Relaxed structures from a DFT study of these cases:
- trimethylindium adsorbed on a full inhibitor layer of aniline (bound by aniline → C6H6N* + ½ H2; 2.6 per nm²) on bare Mo(110)
- the reaction [C6H5N]H* + InMe3 → [C6H5N]InMe2* + CH4 (InMe3 = trimethylindium) at a full inhibitor layer of aniline (bound by aniline → C6H6N* + ½ H2; 2.6 per nm²) on bare Mo(110)
- the reaction InMe3 → InMe2* + Me* (InMe3 = trimethylindium) at a full inhibitor layer of aniline (bound by aniline → C6H6N* + ½ H2; 2.6 per nm²) on bare Mo(110)
- trimethylindium adsorbed on a full inhibitor layer of aniline (bound by aniline → C6H6N* + ½ H2; 2.6 per nm²), less one molecule per cell, on bare Mo(110)
- the reaction InMe3 → InMe2* + Me* (InMe3 = trimethylindium) at a full inhibitor layer of aniline (bound by aniline → C6H6N* + ½ H2; 2.6 per nm²), less one molecule per cell, on bare Mo(110)

They can include metastable forms and reference structures, such as a clean host or a free molecule. Learned potentials proposed many of the starting structures, and made any amorphous part.

A slab (C27H33InMo88N4), relaxed in r2SCAN+rVV10 with the first 44 atoms held:
153
Lattice="12.9631 0 0 -6.1003 11.8623 0 0 0 25" pbc="T T F"
Mo 6.482 0 6
Mo 9.15 0.539 6
Mo 11.819 1.078 6
Mo 1.525 1.618 6
Mo 4.194 2.157 6
Mo 6.863 2.696 6
Mo 9.532 3.235 6
Mo -0.762 3.774 6
Mo 1.906 4.314 6
Mo 4.575 4.853 6
Mo 7.244 5.392 6
Mo -3.05 5.931 6
Mo -0.381 6.47 6
Mo 2.288 7.01 6
Mo 4.957 7.549 6
Mo 7.625 8.088 6
Mo -2.669 8.627 6
Mo 0 9.166 6
Mo 2.669 9.706 6
Mo 5.338 10.245 6
Mo -4.957 10.784 6
Mo -2.288 11.323 6
Mo 0 0 8.223
Mo 2.669 0.539 8.223
Mo 5.338 1.078 8.223
Mo 8.007 1.618 8.223
Mo 10.676 2.157 8.223
Mo 0.381 2.696 8.223
Mo 3.05 3.235 8.223
Mo 5.719 3.774 8.223
Mo 8.388 4.314 8.223
Mo -1.906 4.853 8.223
Mo 0.763 5.392 8.223
Mo 3.431 5.931 8.223
Mo 6.1 6.47 8.223
Mo 8.769 7.01 8.223
Mo -1.525 7.549 8.223
Mo 1.144 8.088 8.223
Mo 3.813 8.627 8.223
Mo 6.482 9.166 8.223
Mo -3.813 9.706 8.223
Mo -1.144 10.245 8.223
Mo 1.525 10.784 8.223
Mo 4.194 11.323 8.223
Mo 11.822 1.065 10.439
Mo 1.514 1.602 10.381
Mo 6.866 2.681 10.44
Mo 9.536 3.233 10.437
Mo 4.589 4.857 10.427
Mo 2.289 6.995 10.439
Mo 4.947 7.529 10.378
Mo -2.665 8.612 10.442
Mo 0.004 9.164 10.439
Mo -4.943 10.787 10.429
Mo 6.474 0.043 10.464
Mo 9.172 0.537 10.514
Mo 4.186 2.155 10.476
Mo -0.789 3.797 10.462
Mo 1.914 4.31 10.471
Mo 7.233 5.409 10.456
Mo -3.057 5.975 10.462
Mo -0.359 6.469 10.515
Mo 7.618 8.088 10.477
Mo 2.64 9.73 10.457
Mo 5.346 10.24 10.471
Mo -2.301 11.34 10.457
Mo 8.462 4.297 12.531
Mo 3.93 8.587 12.545
Mo -1.073 10.228 12.533
Mo 2.712 0.55 12.613
Mo 0.494 2.657 12.556
Mo 3.039 3.251 12.565
Mo 5.645 3.765 12.632
Mo -1.859 4.833 12.604
Mo 3.438 5.92 12.64
Mo 6.142 6.478 12.609
Mo 6.462 9.184 12.574
Mo -3.893 9.697 12.635
Mo 1.572 10.763 12.606
Mo -6.094 11.853 12.632
Mo 7.982 1.696 12.741
Mo 10.74 2.131 12.705
Mo -1.549 7.627 12.743
Mo 1.223 8.068 12.709
Mo 5.33 1.03 12.797
Mo 0.707 5.441 12.753
Mo 8.761 6.962 12.798
Mo 4.137 11.376 12.758
N 7.353 5.894 14.344
N -2.179 11.824 14.346
N -0.701 4.611 14.388
N 2.728 10.542 14.393
C 7.077 4.473 14.483
C -2.456 10.403 14.486
C -0.648 3.188 14.572
C 2.793 9.115 14.562
C 0.769 1.13 14.714
C 8.167 3.527 14.69
C 4.212 7.081 14.724
C 4.113 8.536 14.711
C -1.367 9.454 14.692
C 12.574 0.298 14.842
C 11.262 0.937 14.773
C 6.568 1.634 14.843
C 11.133 2.386 14.84
C 0.657 2.588 14.761
C 5.479 2.603 14.81
C 5.746 4.017 14.799
C 1.748 6.869 14.79
C -2.971 7.564 14.847
C 1.617 8.313 14.849
C -4.058 8.535 14.814
C -3.789 9.95 14.801
C 7.923 2.124 14.938
C 3.062 6.245 14.863
C -1.614 8.052 14.942
H 1.508 3.204 15.044
H 9.097 3.959 15.045
H -0.437 9.884 15.048
H 1.716 0.736 15.068
H 5.162 6.69 15.072
H -0.897 5.129 15.243
H 4.884 9.128 15.201
H 3.941 0.426 15.257
H 10.462 0.377 15.25
H 6.376 0.677 15.319
H 4.529 2.324 15.251
H 5.039 4.69 15.259
H 0.945 6.302 15.252
H 7.37 6.357 15.256
H -3.162 6.607 15.323
H 7.951 8.256 15.25
H -4.494 10.625 15.262
H 2.517 11.054 15.25
H 10.343 2.818 15.438
H 3.146 5.313 15.414
H 0.82 8.751 15.433
H 6.547 11.236 15.407
H 8.628 1.576 15.552
H -0.913 7.502 15.56
H 3.229 3.467 16.948
H 3.093 1.7 17.09
H 0.216 5.531 17.231
H -1.376 4.726 17.309
C 2.774 2.654 17.518
In 0.593 2.781 17.531
H 11.447 1.007 17.589
C -0.36 4.738 17.711
H -0.012 0.107 17.871
C 12.41 1.026 18.099
H 3.169 2.703 18.535
H -0.437 4.986 18.773
H 12.226 1.06 19.176

A slab (C27H33InMo88N4), relaxed in r2SCAN+rVV10 with the first 44 atoms held:
153
Lattice="12.9631 0 0 -6.1003 11.8623 0 0 0 25" pbc="T T F"
Mo 6.482 0 6
Mo 9.15 0.539 6
Mo 11.819 1.078 6
Mo 1.525 1.618 6
Mo 4.194 2.157 6
Mo 6.863 2.696 6
Mo 9.532 3.235 6
Mo -0.762 3.774 6
Mo 1.906 4.314 6
Mo 4.575 4.853 6
Mo 7.244 5.392 6
Mo -3.05 5.931 6
Mo -0.381 6.47 6
Mo 2.288 7.01 6
Mo 4.957 7.549 6
Mo 7.625 8.088 6
Mo -2.669 8.627 6
Mo 0 9.166 6
Mo 2.669 9.706 6
Mo 5.338 10.245 6
Mo -4.957 10.784 6
Mo -2.288 11.323 6
Mo 0 0 8.223
Mo 2.669 0.539 8.223
Mo 5.338 1.078 8.223
Mo 8.007 1.618 8.223
Mo 10.676 2.157 8.223
Mo 0.381 2.696 8.223
Mo 3.05 3.235 8.223
Mo 5.719 3.774 8.223
Mo 8.388 4.314 8.223
Mo -1.906 4.853 8.223
Mo 0.763 5.392 8.223
Mo 3.431 5.931 8.223
Mo 6.1 6.47 8.223
Mo 8.769 7.01 8.223
Mo -1.525 7.549 8.223
Mo 1.144 8.088 8.223
Mo 3.813 8.627 8.223
Mo 6.482 9.166 8.223
Mo -3.813 9.706 8.223
Mo -1.144 10.245 8.223
Mo 1.525 10.784 8.223
Mo 4.194 11.323 8.223
Mo 6.454 0.014 10.436
Mo 1.509 1.597 10.38
Mo 9.534 3.224 10.426
Mo 1.907 4.301 10.443
Mo 4.61 4.863 10.419
Mo 2.298 6.998 10.438
Mo 5.003 7.544 10.429
Mo -2.662 8.612 10.417
Mo 0.011 9.163 10.416
Mo -4.974 10.779 10.446
Mo 9.176 0.526 10.489
Mo 11.811 1.061 10.462
Mo 4.191 2.164 10.474
Mo 6.874 2.681 10.465
Mo -0.788 3.805 10.46
Mo 7.248 5.398 10.494
Mo 9.89 5.924 10.456
Mo -0.359 6.462 10.467
Mo 7.634 8.093 10.47
Mo 2.654 9.724 10.457
Mo 5.335 10.245 10.495
Mo -2.303 11.344 10.459
Mo 0.477 2.696 12.536
Mo 3.022 3.276 12.534
Mo 3.404 5.931 12.534
Mo 2.681 0.573 12.596
Mo 7.926 1.664 12.617
Mo 5.63 3.813 12.641
Mo -1.893 4.845 12.609
Mo -1.556 7.602 12.61
Mo 3.933 8.559 12.63
Mo -3.852 9.747 12.61
Mo -1.08 10.234 12.56
Mo 1.534 10.799 12.599
Mo 12.936 0.032 12.683
Mo 10.736 2.161 12.704
Mo 8.439 4.263 12.716
Mo 6.218 6.485 12.672
Mo 8.83 7.049 12.65
Mo 1.143 8.116 12.66
Mo 5.324 1.094 12.826
Mo 0.769 5.504 12.817
Mo 6.447 9.235 12.777
Mo 4.101 11.375 12.755
N 3.873 0.168 14.359
N -0.703 4.748 14.381
N 2.644 10.526 14.391
C 2.546 9.087 14.467
C -2.422 10.61 14.494
C -0.643 3.336 14.566
C 3.737 6.91 14.569
C 0.748 1.317 14.739
C 6.739 1.825 14.731
C 8.019 2.567 14.712
C 0.675 2.762 14.701
C 2.484 6.149 14.685
C -2.763 7.745 14.726
C 3.761 8.356 14.729
C -3.899 8.632 14.724
C 5.512 2.606 14.769
C 6.798 4.733 14.804
C 1.286 6.964 14.794
C -1.463 8.341 14.815
C 1.339 8.405 14.814
C -1.29 9.782 14.764
C -3.731 10.061 14.753
C 12.55 0.512 14.896
C 11.235 1.134 14.874
C 11.139 2.567 14.871
C 5.557 4.043 14.859
C 8.049 4.024 14.892
N 6.808 6.142 14.95
H 7.8 6.387 14.923
H 4.59 6.424 15.017
H 1.686 0.903 15.089
H 6.124 8.3 15.084
C 6.335 9.379 15.054
H 8.808 2.028 15.222
H 4.638 2.178 15.244
H 1.457 3.356 15.167
H 4.682 4.56 15.228
H -0.978 5.26 15.22
H -2.874 6.78 15.215
H 8.163 8.248 15.158
H -0.454 10.275 15.246
H -4.475 10.708 15.187
H 3.758 0.647 15.256
H 6.753 0.906 15.314
H 10.313 3.09 15.328
H 2.525 5.255 15.305
H 2.42 11.011 15.26
H 10.433 0.574 15.35
H 0.471 6.528 15.353
H -0.766 7.766 15.397
H 0.616 8.955 15.381
H 5.479 9.954 15.385
H 4.368 8.773 15.509
H 6.558 11.469 15.464
H 8.797 4.459 15.556
H 7.196 9.65 15.648
In 6.323 7.127 16.921
H 9.008 6.91 17.412
H 3.627 7.313 17.352
H 4.156 5.641 17.587
H 8.507 8.578 17.708
C 4.4 6.685 17.789
C 8.231 7.534 17.855
H 4.44 6.84 18.867
H 8.175 7.326 18.924

A slab (C27H33InMo88N4), relaxed in r2SCAN+rVV10 with the first 44 atoms held:
153
Lattice="12.9631 0 0 -6.1003 11.8623 0 0 0 25" pbc="T T F"
Mo 6.482 0 6
Mo 9.15 0.539 6
Mo 11.819 1.078 6
Mo 1.525 1.618 6
Mo 4.194 2.157 6
Mo 6.863 2.696 6
Mo 9.532 3.235 6
Mo -0.762 3.774 6
Mo 1.906 4.314 6
Mo 4.575 4.853 6
Mo 7.244 5.392 6
Mo -3.05 5.931 6
Mo -0.381 6.47 6
Mo 2.288 7.01 6
Mo 4.957 7.549 6
Mo 7.625 8.088 6
Mo -2.669 8.627 6
Mo 0 9.166 6
Mo 2.669 9.706 6
Mo 5.338 10.245 6
Mo -4.957 10.784 6
Mo -2.288 11.323 6
Mo 0 0 8.223
Mo 2.669 0.539 8.223
Mo 5.338 1.078 8.223
Mo 8.007 1.618 8.223
Mo 10.676 2.157 8.223
Mo 0.381 2.696 8.223
Mo 3.05 3.235 8.223
Mo 5.719 3.774 8.223
Mo 8.388 4.314 8.223
Mo -1.906 4.853 8.223
Mo 0.763 5.392 8.223
Mo 3.431 5.931 8.223
Mo 6.1 6.47 8.223
Mo 8.769 7.01 8.223
Mo -1.525 7.549 8.223
Mo 1.144 8.088 8.223
Mo 3.813 8.627 8.223
Mo 6.482 9.166 8.223
Mo -3.813 9.706 8.223
Mo -1.144 10.245 8.223
Mo 1.525 10.784 8.223
Mo 4.194 11.323 8.223
Mo 6.452 0.013 10.438
Mo 1.51 1.597 10.381
Mo 9.534 3.224 10.426
Mo 1.908 4.301 10.443
Mo 4.61 4.863 10.418
Mo 2.298 6.998 10.438
Mo 5.003 7.544 10.429
Mo -2.662 8.613 10.417
Mo 0.011 9.162 10.416
Mo -4.975 10.779 10.446
Mo 9.175 0.527 10.489
Mo 11.81 1.061 10.463
Mo 4.19 2.164 10.474
Mo 6.874 2.68 10.466
Mo -0.788 3.805 10.46
Mo 7.248 5.398 10.495
Mo 9.888 5.924 10.456
Mo -0.359 6.461 10.466
Mo 7.634 8.093 10.471
Mo 2.654 9.724 10.457
Mo 5.335 10.245 10.495
Mo -2.302 11.344 10.46
Mo 0.477 2.696 12.535
Mo 3.02 3.277 12.534
Mo 3.403 5.932 12.535
Mo 2.682 0.572 12.595
Mo 7.925 1.665 12.618
Mo 5.628 3.814 12.642
Mo -1.892 4.846 12.61
Mo -1.557 7.599 12.606
Mo 3.934 8.559 12.629
Mo -3.851 9.748 12.609
Mo -1.08 10.232 12.566
Mo 1.535 10.799 12.599
Mo 12.936 0.032 12.681
Mo 10.734 2.16 12.703
Mo 8.44 4.262 12.718
Mo 6.219 6.485 12.671
Mo 8.832 7.05 12.651
Mo 1.143 8.116 12.659
Mo 5.324 1.095 12.828
Mo 0.77 5.506 12.818
Mo 6.447 9.236 12.777
Mo 4.101 11.377 12.756
N 3.868 0.179 14.363
N -0.701 4.75 14.381
N 2.646 10.529 14.391
C 2.546 9.091 14.465
C -2.424 10.621 14.497
C -0.643 3.338 14.565
C 3.735 6.913 14.57
C 0.742 1.316 14.741
C 6.738 1.828 14.732
C 8.017 2.572 14.711
C 0.673 2.761 14.7
C 2.482 6.153 14.687
C -2.757 7.753 14.72
C 3.761 8.358 14.727
C -3.895 8.636 14.722
C 5.512 2.61 14.77
C 6.798 4.738 14.802
C 1.284 6.969 14.796
C -1.457 8.356 14.805
C 1.339 8.41 14.813
C -1.288 9.797 14.768
C -3.731 10.066 14.753
C 12.543 0.514 14.897
C 11.229 1.138 14.873
C 11.137 2.572 14.87
C 5.556 4.047 14.86
C 8.049 4.029 14.891
N 6.808 6.146 14.947
H 7.8 6.39 14.922
H 4.588 6.427 15.019
H 1.679 0.9 15.09
H 6.126 8.296 15.072
C 6.337 9.375 15.058
H 8.807 2.034 15.221
H 4.639 2.181 15.246
H 1.456 3.352 15.167
H 4.682 4.564 15.231
H -0.976 5.262 15.221
H -2.863 6.793 15.22
H 8.169 8.249 15.158
H -4.479 10.71 15.185
H 3.745 0.659 15.258
H 6.753 0.91 15.317
H 10.313 3.097 15.328
H 2.521 5.259 15.306
H -0.46 10.291 15.263
H 2.422 11.013 15.262
H 10.426 0.581 15.352
H 0.468 6.534 15.354
H -0.761 7.781 15.387
H 0.616 8.963 15.376
H 5.481 9.95 15.389
H 4.368 8.776 15.507
H 6.549 11.469 15.463
H 8.794 4.464 15.558
H 7.2 9.644 15.649
In 6.325 7.14 16.918
H 3.637 7.369 17.379
H 4.129 5.678 17.545
H 8.989 6.831 17.455
H 8.568 8.536 17.649
C 4.4 6.707 17.785
C 8.24 7.517 17.852
H 4.451 6.821 18.868
H 8.164 7.373 18.93

A slab (C27H33InMo88N4), relaxed in r2SCAN+rVV10 with the first 44 atoms held:
153
Lattice="12.9631 0 0 -6.1003 11.8623 0 0 0 25" pbc="T T F"
Mo 6.482 0 6
Mo 9.15 0.539 6
Mo 11.819 1.078 6
Mo 1.525 1.618 6
Mo 4.194 2.157 6
Mo 6.863 2.696 6
Mo 9.532 3.235 6
Mo -0.762 3.774 6
Mo 1.906 4.314 6
Mo 4.575 4.853 6
Mo 7.244 5.392 6
Mo -3.05 5.931 6
Mo -0.381 6.47 6
Mo 2.288 7.01 6
Mo 4.957 7.549 6
Mo 7.625 8.088 6
Mo -2.669 8.627 6
Mo 0 9.166 6
Mo 2.669 9.706 6
Mo 5.338 10.245 6
Mo -4.957 10.784 6
Mo -2.288 11.323 6
Mo 0 0 8.223
Mo 2.669 0.539 8.223
Mo 5.338 1.078 8.223
Mo 8.007 1.618 8.223
Mo 10.676 2.157 8.223
Mo 0.381 2.696 8.223
Mo 3.05 3.235 8.223
Mo 5.719 3.774 8.223
Mo 8.388 4.314 8.223
Mo -1.906 4.853 8.223
Mo 0.763 5.392 8.223
Mo 3.431 5.931 8.223
Mo 6.1 6.47 8.223
Mo 8.769 7.01 8.223
Mo -1.525 7.549 8.223
Mo 1.144 8.088 8.223
Mo 3.813 8.627 8.223
Mo 6.482 9.166 8.223
Mo -3.813 9.706 8.223
Mo -1.144 10.245 8.223
Mo 1.525 10.784 8.223
Mo 4.194 11.323 8.223
Mo 11.822 1.063 10.437
Mo 1.516 1.598 10.377
Mo 6.865 2.68 10.437
Mo 9.536 3.232 10.434
Mo 4.588 4.856 10.43
Mo 2.289 6.996 10.437
Mo 4.946 7.532 10.381
Mo -2.667 8.613 10.44
Mo 0.008 9.167 10.444
Mo -4.943 10.787 10.429
Mo 6.476 0.041 10.465
Mo 9.171 0.535 10.518
Mo 4.187 2.156 10.477
Mo -0.792 3.799 10.455
Mo 1.916 4.31 10.471
Mo 7.231 5.41 10.455
Mo -3.058 5.974 10.463
Mo -0.361 6.47 10.515
Mo 7.617 8.087 10.476
Mo 2.64 9.732 10.461
Mo 5.347 10.242 10.474
Mo -2.298 11.34 10.454
Mo 0.502 2.66 12.541
Mo 8.461 4.293 12.529
Mo -1.07 10.227 12.524
Mo 2.713 0.546 12.608
Mo 3.035 3.253 12.573
Mo 5.646 3.769 12.634
Mo -1.861 4.832 12.603
Mo 3.437 5.92 12.639
Mo 6.14 6.48 12.609
Mo 3.928 8.587 12.551
Mo 6.464 9.185 12.575
Mo -3.895 9.698 12.633
Mo -6.094 11.853 12.642
Mo 7.986 1.686 12.733
Mo 10.758 2.14 12.701
Mo -1.557 7.627 12.747
Mo 1.222 8.063 12.703
Mo 1.586 10.766 12.651
Mo 5.334 1.028 12.786
Mo 0.702 5.44 12.75
Mo 8.758 6.961 12.799
Mo 4.134 11.367 12.752
N 7.355 5.906 14.346
N -2.164 11.811 14.337
N -0.709 4.606 14.391
C 7.087 4.485 14.49
C -2.452 10.391 14.483
N 2.651 10.531 14.455
C -0.634 3.18 14.56
C 2.75 9.103 14.554
C 11.305 0.922 14.741
C 0.802 1.155 14.713
C 0.689 2.609 14.709
C 8.179 3.545 14.692
C 4.205 7.082 14.72
C 4.084 8.536 14.712
C -1.372 9.425 14.661
C 12.622 0.307 14.849
C 6.57 1.647 14.818
C 11.155 2.367 14.833
C 5.483 2.618 14.811
C 5.754 4.03 14.803
C 1.747 6.826 14.776
C -2.993 7.554 14.846
C 1.593 8.267 14.845
C -4.069 8.538 14.816
C -3.785 9.949 14.805
C 7.933 2.133 14.913
C 3.071 6.223 14.858
C -1.629 8.027 14.933
H -0.428 9.84 14.991
H 1.755 0.771 15.06
H 9.11 3.97 15.052
H 5.163 6.707 15.066
H 10.498 0.334 15.169
H 3.945 0.418 15.245
H 4.528 2.33 15.24
H 1.461 3.206 15.191
H -0.922 5.118 15.248
H 0.95 6.245 15.233
H 7.934 8.268 15.248
H 4.841 9.139 15.211
H -4.49 10.635 15.248
H 6.367 0.686 15.279
H 5.045 4.708 15.251
H 7.364 6.374 15.256
H -3.194 6.6 15.324
H 10.359 2.79 15.432
H 3.168 5.293 15.409
H 0.772 8.688 15.409
H 6.603 11.244 15.411
H 8.653 1.593 15.53
H -0.929 7.48 15.554
In 2.299 11.084 16.504
H -0.48 11.106 16.772
H 4.919 10.811 17.265
H 2.238 1.443 17.414
C 0.351 10.878 17.435
H -3.075 11.709 17.358
H 4.015 1.323 17.501
H 10.487 0.59 17.644
C 4.098 11.401 17.674
C 3.075 0.85 17.782
H 0.246 9.846 17.777
H 0.311 11.538 18.303
H 3.92 11.109 18.709
H 3.024 0.78 18.866

A slab (C26H29InMo88N4), relaxed in r2SCAN+rVV10 with the first 44 atoms held:
148
Lattice="12.9631 0 0 -6.1003 11.8623 0 0 0 25" pbc="T T F"
Mo 6.482 0 6
Mo 9.15 0.539 6
Mo 11.819 1.078 6
Mo 1.525 1.618 6
Mo 4.194 2.157 6
Mo 6.863 2.696 6
Mo 9.532 3.235 6
Mo -0.762 3.774 6
Mo 1.906 4.314 6
Mo 4.575 4.853 6
Mo 7.244 5.392 6
Mo -3.05 5.931 6
Mo -0.381 6.47 6
Mo 2.288 7.01 6
Mo 4.957 7.549 6
Mo 7.625 8.088 6
Mo -2.669 8.627 6
Mo 0 9.166 6
Mo 2.669 9.706 6
Mo 5.338 10.245 6
Mo -4.957 10.784 6
Mo -2.288 11.323 6
Mo 0 0 8.223
Mo 2.669 0.539 8.223
Mo 5.338 1.078 8.223
Mo 8.007 1.618 8.223
Mo 10.676 2.157 8.223
Mo 0.381 2.696 8.223
Mo 3.05 3.235 8.223
Mo 5.719 3.774 8.223
Mo 8.388 4.314 8.223
Mo -1.906 4.853 8.223
Mo 0.763 5.392 8.223
Mo 3.431 5.931 8.223
Mo 6.1 6.47 8.223
Mo 8.769 7.01 8.223
Mo -1.525 7.549 8.223
Mo 1.144 8.088 8.223
Mo 3.813 8.627 8.223
Mo 6.482 9.166 8.223
Mo -3.813 9.706 8.223
Mo -1.144 10.245 8.223
Mo 1.525 10.784 8.223
Mo 4.194 11.323 8.223
Mo 11.823 1.063 10.437
Mo 1.517 1.598 10.378
Mo 6.864 2.68 10.437
Mo 9.536 3.231 10.433
Mo 4.589 4.857 10.43
Mo 2.29 6.996 10.436
Mo 4.946 7.532 10.381
Mo -2.666 8.613 10.44
Mo 0.008 9.167 10.443
Mo -4.943 10.787 10.429
Mo 6.476 0.04 10.465
Mo 9.172 0.534 10.517
Mo 4.187 2.156 10.478
Mo -0.792 3.799 10.454
Mo 1.916 4.31 10.47
Mo 7.231 5.41 10.455
Mo -3.058 5.974 10.462
Mo -0.361 6.469 10.514
Mo 7.617 8.088 10.476
Mo 2.641 9.732 10.46
Mo 5.347 10.243 10.475
Mo -2.298 11.34 10.454
Mo 0.502 2.66 12.541
Mo 8.46 4.294 12.528
Mo -1.071 10.227 12.524
Mo 2.714 0.546 12.609
Mo 3.035 3.253 12.573
Mo 5.647 3.769 12.634
Mo -1.862 4.832 12.602
Mo 3.437 5.921 12.639
Mo 6.14 6.481 12.609
Mo 3.928 8.587 12.551
Mo 6.464 9.186 12.574
Mo -3.893 9.699 12.632
Mo -6.092 11.854 12.644
Mo 7.988 1.685 12.731
Mo 10.758 2.141 12.699
Mo 0.702 5.439 12.75
Mo -1.557 7.627 12.746
Mo 1.222 8.062 12.701
Mo 1.586 10.766 12.651
Mo 5.333 1.028 12.789
Mo 8.758 6.962 12.799
Mo 4.134 11.367 12.752
N 7.355 5.907 14.346
N -2.166 11.815 14.342
N -0.711 4.606 14.391
C 7.089 4.486 14.489
C -2.452 10.394 14.481
N 2.646 10.532 14.458
C -0.637 3.18 14.558
C 2.748 9.105 14.556
C 11.304 0.923 14.739
C 0.8 1.157 14.723
C 0.687 2.61 14.71
C 8.182 3.547 14.692
C 4.205 7.085 14.717
C 4.082 8.539 14.712
C -1.371 9.43 14.665
C 6.576 1.647 14.815
C 11.153 2.367 14.831
C 5.488 2.617 14.811
C 5.756 4.029 14.803
C 1.747 6.825 14.774
C -2.99 7.556 14.843
C 1.593 8.266 14.844
C -4.067 8.539 14.814
C -3.785 9.951 14.802
C 12.622 0.309 14.852
C 7.939 2.135 14.911
C 3.072 6.224 14.856
C -1.627 8.031 14.932
H -0.432 9.848 15.005
H 1.753 0.775 15.075
H 9.111 3.974 15.054
H 5.164 6.711 15.063
H 10.497 0.333 15.166
H 4.535 2.328 15.246
H 1.457 3.21 15.191
H -0.923 5.118 15.247
H 0.95 6.243 15.231
H 7.937 8.269 15.248
H 4.838 9.142 15.213
H 3.938 0.419 15.254
H 6.375 0.686 15.275
H 5.049 4.707 15.254
H 7.366 6.374 15.257
H -3.19 6.602 15.322
H -4.486 10.635 15.254
H 10.357 2.79 15.429
H 3.171 5.295 15.407
H 0.768 8.686 15.401
H 6.602 11.243 15.408
H 8.659 1.595 15.527
H -0.928 7.483 15.555
In 2.282 11.086 16.504
H -0.485 11.216 16.834
H 4.905 10.864 17.274
C 0.338 10.837 17.436
H 10.443 0.636 17.639
H 0.171 9.772 17.613
C 4.073 11.442 17.676
H 0.352 11.354 18.396
H 3.896 11.155 18.713

A slab (C21H27InMo88N3), relaxed in r2SCAN+rVV10 with the first 44 atoms held:
140
Lattice="12.9631 0 0 -6.1003 11.8623 0 0 0 25" pbc="T T F"
Mo 6.482 0 6
Mo 9.15 0.539 6
Mo 11.819 1.078 6
Mo 1.525 1.618 6
Mo 4.194 2.157 6
Mo 6.863 2.696 6
Mo 9.532 3.235 6
Mo -0.762 3.774 6
Mo 1.906 4.314 6
Mo 4.575 4.853 6
Mo 7.244 5.392 6
Mo -3.05 5.931 6
Mo -0.381 6.47 6
Mo 2.288 7.01 6
Mo 4.957 7.549 6
Mo 7.625 8.088 6
Mo -2.669 8.627 6
Mo 0 9.166 6
Mo 2.669 9.706 6
Mo 5.338 10.245 6
Mo -4.957 10.784 6
Mo -2.288 11.323 6
Mo 0 0 8.223
Mo 2.669 0.539 8.223
Mo 5.338 1.078 8.223
Mo 8.007 1.618 8.223
Mo 10.676 2.157 8.223
Mo 0.381 2.696 8.223
Mo 3.05 3.235 8.223
Mo 5.719 3.774 8.223
Mo 8.388 4.314 8.223
Mo -1.906 4.853 8.223
Mo 0.763 5.392 8.223
Mo 3.431 5.931 8.223
Mo 6.1 6.47 8.223
Mo 8.769 7.01 8.223
Mo -1.525 7.549 8.223
Mo 1.144 8.088 8.223
Mo 3.813 8.627 8.223
Mo 6.482 9.166 8.223
Mo -3.813 9.706 8.223
Mo -1.144 10.245 8.223
Mo 1.525 10.784 8.223
Mo 4.194 11.323 8.223
Mo 11.812 1.058 10.438
Mo 1.542 1.574 10.402
Mo 6.873 2.697 10.422
Mo 9.544 3.231 10.442
Mo -0.782 3.794 10.442
Mo 4.581 4.865 10.431
Mo 9.892 5.953 10.431
Mo 2.285 7.007 10.442
Mo 4.948 7.537 10.386
Mo -0.003 9.18 10.447
Mo -4.955 10.775 10.423
Mo 6.456 0.017 10.488
Mo 9.167 0.54 10.507
Mo 4.199 2.17 10.468
Mo 1.924 4.314 10.472
Mo 7.229 5.404 10.454
Mo -0.351 6.465 10.479
Mo 7.616 8.081 10.466
Mo -2.654 8.632 10.484
Mo 2.633 9.728 10.468
Mo 5.335 10.243 10.468
Mo -2.272 11.329 10.483
Mo 0.49 2.668 12.492
Mo 8.476 4.302 12.547
Mo 2.66 0.559 12.561
Mo 3.019 3.283 12.578
Mo 5.666 3.802 12.633
Mo -1.848 4.836 12.615
Mo 3.433 5.951 12.647
Mo 6.157 6.488 12.617
Mo -1.559 7.578 12.568
Mo 3.922 8.592 12.559
Mo 6.514 9.174 12.59
Mo -3.86 9.667 12.57
Mo 1.535 10.755 12.601
Mo 5.342 1.111 12.661
Mo 8.013 1.704 12.712
Mo 10.771 2.116 12.71
Mo 0.712 5.458 12.746
Mo 8.771 6.948 12.726
Mo 1.179 8.075 12.715
Mo 6.851 11.818 12.658
Mo -1.165 10.255 12.828
Mo 4.126 11.348 12.756
N 7.395 5.924 14.335
N -0.625 4.582 14.37
N 2.693 10.577 14.393
C -0.517 3.16 14.542
C 7.123 4.502 14.5
C 0.95 1.138 14.595
C 0.83 2.603 14.632
C 2.735 9.154 14.586
C 8.216 3.56 14.715
C 4.055 8.572 14.73
H -0.316 10.858 14.684
C 11.46 0.895 14.82
C 6.602 1.673 14.812
C 11.288 2.335 14.847
C 5.513 2.635 14.801
C 5.782 4.046 14.805
C 1.69 6.917 14.841
C 4.158 7.121 14.752
C 12.781 0.297 14.858
H 1.934 0.742 14.893
C 7.955 2.152 14.925
C 3.005 6.289 14.876
C 1.564 8.355 14.879
H 1.601 3.192 15.131
H 9.139 3.978 15.103
H 5.109 6.731 15.099
In -2.822 8.457 15.057
C -1.25 10.408 15.117
H 4.558 2.319 15.209
H -0.863 5.096 15.217
H 7.468 6.416 15.227
H 4.828 9.169 15.207
H 2.461 11.104 15.235
H 10.668 0.302 15.275
H 6.399 0.711 15.268
H 5.073 4.723 15.256
H 0.891 6.351 15.305
H 0.695 8.811 15.331
H 10.482 2.764 15.43
H 3.094 5.343 15.4
H 6.823 11.217 15.371
H 8.658 1.577 15.517
H -1.878 11.207 15.511
H -0.861 9.823 15.958
H 7.651 9.126 16.146
H -4.277 10.565 16.161
H -0.709 7.005 16.251
C -4.3 9.49 16.337
H -2.266 6.188 16.532
C -1.761 7.157 16.494
H -4.04 9.295 17.379
H -1.824 7.617 17.483
